Relaxed structures: Cmcm CrB(010) on Fm-3m GeTe(100)

2 cells of CrB(010) on 1 of GeTe(100), with [10-1] along [011]; the film is strained by +2.5% and +2.3% in the plane and −0.9% along its normal. The learned potential PET-MAD placed the film on the substrate, for up to three pairs of terminations. DFT then relaxed up to 6 Å on each side of the interface, with the rest of the substrate held and the rest of the film rigid, and the same atoms of each slab alone.

The interface (12 B, 12 Cr, 8 Ge and 8 Te atoms), relaxed in r2SCAN+rVV10:
40
Lattice="4.2036 0 0 0 4.2036 0 0 0 46.08" pbc="T T F"
Te 0.001 4.084 6.587
Ge 2.103 2.269 6.758
Ge 4.2 0.091 9.421
Te 2.103 2.001 9.54
Te 0 0 12.563
Ge 2.102 2.102 12.563
Ge 0 0 15.535
Te 2.102 2.102 15.535
Te 0 0 18.508
Ge 2.102 2.102 18.508
Ge 0 0 21.48
Te 2.102 2.102 21.48
Ge 2.092 1.912 24.255
Te 0.01 4.202 24.347
Te 1.907 1.613 27.885
Ge 4.004 3.707 27.985
Cr 3.999 1.595 29.703
Cr 1.897 3.698 29.704
B 3.999 3.699 30.308
B 1.897 1.596 30.392
B 0.841 0.541 31.298
B 2.954 2.654 31.298
Cr 2.952 0.544 31.927
Cr 0.844 2.652 31.927
Cr 0.85 0.551 33.548
Cr 2.947 2.648 33.548
B 2.949 0.548 34.159
B 0.848 2.65 34.159
B 3.999 1.6 35.17
B 1.898 3.701 35.17
Cr 1.899 1.6 35.776
Cr 4.001 3.702 35.776
Cr 4 1.6 37.384
Cr 1.899 3.702 37.384
B 1.899 1.599 38.002
B 4.001 3.701 38.002
B 0.849 0.546 39.082
B 2.951 2.648 39.082
Cr 2.95 0.546 39.496
Cr 0.849 2.647 39.496

The strained slab of Cmcm CrB(010) alone (12 B and 12 Cr atoms), relaxed in r2SCAN+rVV10:
24
Lattice="4.2036 0 0 0 4.2036 0 0 0 23.04" pbc="T T F"
Cr 4.008 1.632 6.705
Cr 1.906 3.733 6.705
B 1.906 1.632 7.077
B 4.008 3.733 7.077
B 0.855 0.581 8.157
B 2.957 2.683 8.157
Cr 2.957 0.581 8.796
Cr 0.855 2.683 8.796
Cr 0.855 0.581 10.401
Cr 2.957 2.683 10.401
B 2.957 0.581 11.016
B 0.855 2.682 11.016
B 4.007 1.632 12.026
B 1.905 3.734 12.026
Cr 1.907 1.632 12.632
Cr 4.008 3.734 12.632
Cr 4.008 1.632 14.241
Cr 1.906 3.734 14.241
B 1.907 1.631 14.859
B 4.008 3.733 14.859
B 0.857 0.579 15.938
B 2.959 2.68 15.938
Cr 2.958 0.578 16.353
Cr 0.856 2.68 16.353

The interface (12 B, 12 Cr, 8 Ge and 8 Te atoms), relaxed in r2SCAN+rVV10:
40
Lattice="4.2036 0 0 0 4.2036 0 0 0 48" pbc="T T F"
Te 0.001 4.084 7.314
Ge 2.103 2.269 7.486
Ge 4.2 0.091 10.149
Te 2.103 2.001 10.268
Te 0 0 13.291
Ge 2.102 2.102 13.291
Ge 0 0 16.263
Te 2.102 2.102 16.263
Te 0 0 19.236
Ge 2.102 2.102 19.236
Ge 0 0 22.208
Te 2.102 2.102 22.208
Ge 2.114 2.333 24.984
Te 4.199 0.017 25.089
Te 2.05 1.159 28.627
Ge 4.157 3.253 28.75
B 0.986 0.088 30.453
B 3.122 2.224 30.453
Cr 3.115 0.096 30.927
Cr 0.995 2.216 30.927
Cr 0.999 0.104 32.583
Cr 3.11 2.215 32.583
B 3.106 0.108 33.175
B 1.002 2.212 33.174
B 4.156 1.16 34.183
B 2.054 3.262 34.183
Cr 2.054 1.16 34.781
Cr 4.156 3.262 34.788
Cr 4.156 1.161 36.417
Cr 2.054 3.263 36.417
B 2.054 1.16 37.019
B 4.156 3.262 37.019
B 1.003 0.109 38.077
B 3.105 2.21 38.077
Cr 3.106 0.108 38.605
Cr 1.004 2.21 38.605
Cr 1.006 0.112 40.337
Cr 3.107 2.214 40.337
B 3.108 0.111 40.665
B 1.006 2.213 40.665

The strained slab of Cmcm CrB(010) alone (12 B and 12 Cr atoms), relaxed in r2SCAN+rVV10:
24
Lattice="4.2036 0 0 0 4.2036 0 0 0 24" pbc="T T F"
B 0.998 0.126 6.887
B 3.1 2.228 6.887
Cr 3.1 0.126 7.295
Cr 0.999 2.228 7.295
Cr 0.998 0.126 8.98
Cr 3.1 2.228 8.98
B 3.1 0.126 9.558
B 0.998 2.228 9.558
B 4.151 1.177 10.576
B 2.049 3.279 10.576
Cr 2.049 1.177 11.179
Cr 4.151 3.279 11.179
Cr 4.151 1.177 12.809
Cr 2.049 3.279 12.809
B 2.05 1.176 13.41
B 4.152 3.278 13.41
B 0.999 0.125 14.468
B 3.1 2.227 14.468
Cr 3.101 0.125 14.997
Cr 0.999 2.226 14.997
Cr 1.001 0.128 16.728
Cr 3.103 2.23 16.728
B 3.103 0.127 17.057
B 1.001 2.229 17.057
